Relaxed surfaces of Pt3Sn4Se4 (P1)

Miller indices refer to the conventional cell with roughly a = 6.3 Å, b = 25.2 Å, c = 6.3 Å, alpha = 93.3°, beta = 90.1°, gamma = 93.3°. A slab's termination, or an adsorbate's site, needn't be the most stable one. Unless it was free, the lattice is the bulk crystal's, which may come from another functional.

A (010) slab (12 Pt, 16 Se and 16 Sn atoms), relaxed in r2SCAN with the first 24 atoms held:
44
Lattice="6.2982 0 0 -0.0073 6.3356 0 0 0 36.674" pbc="T T F"
Sn 0.903 0.848 12.809
Sn 4.047 5.549 12.806
Pt 4.804 1.625 13.595
Pt 1.651 4.772 13.596
Se 2.424 2.395 14.34
Se 5.571 4.004 14.34
Se 5.573 0.839 15.967
Se 2.419 5.561 15.969
Pt 1.658 1.611 16.71
Pt 4.804 4.787 16.71
Sn 4.051 2.38 17.512
Sn 0.9 4.017 17.512
Sn 0.904 0.85 19.129
Sn 4.048 5.548 19.129
Pt 4.808 1.62 19.93
Pt 1.655 4.779 19.93
Se 2.423 2.394 20.673
Se 5.57 4.006 20.672
Se 5.574 0.836 22.301
Se 2.42 5.563 22.3
Pt 1.654 1.605 23.044
Pt 4.8 4.794 23.046
Sn 4.052 2.382 23.835
Sn 0.897 4.016 23.833
Sn 4.892 1.743 7.164
Sn 1.741 4.654 7.164
Se 2.272 2.126 7.879
Se 5.42 4.272 7.878
Se 5.594 0.855 9.681
Se 2.44 5.544 9.681
Pt 1.655 1.598 10.382
Pt 4.801 4.799 10.381
Sn 4.033 2.401 11.174
Sn 0.882 3.996 11.174
Sn 0.885 0.829 25.466
Sn 4.029 5.569 25.466
Pt 4.805 1.632 26.26
Pt 1.651 4.767 26.259
Se 2.444 2.377 26.96
Se 5.59 4.023 26.961
Se 5.423 1.105 28.763
Se 2.268 5.295 28.762
Sn 1.744 1.487 29.477
Sn 4.888 4.912 29.478
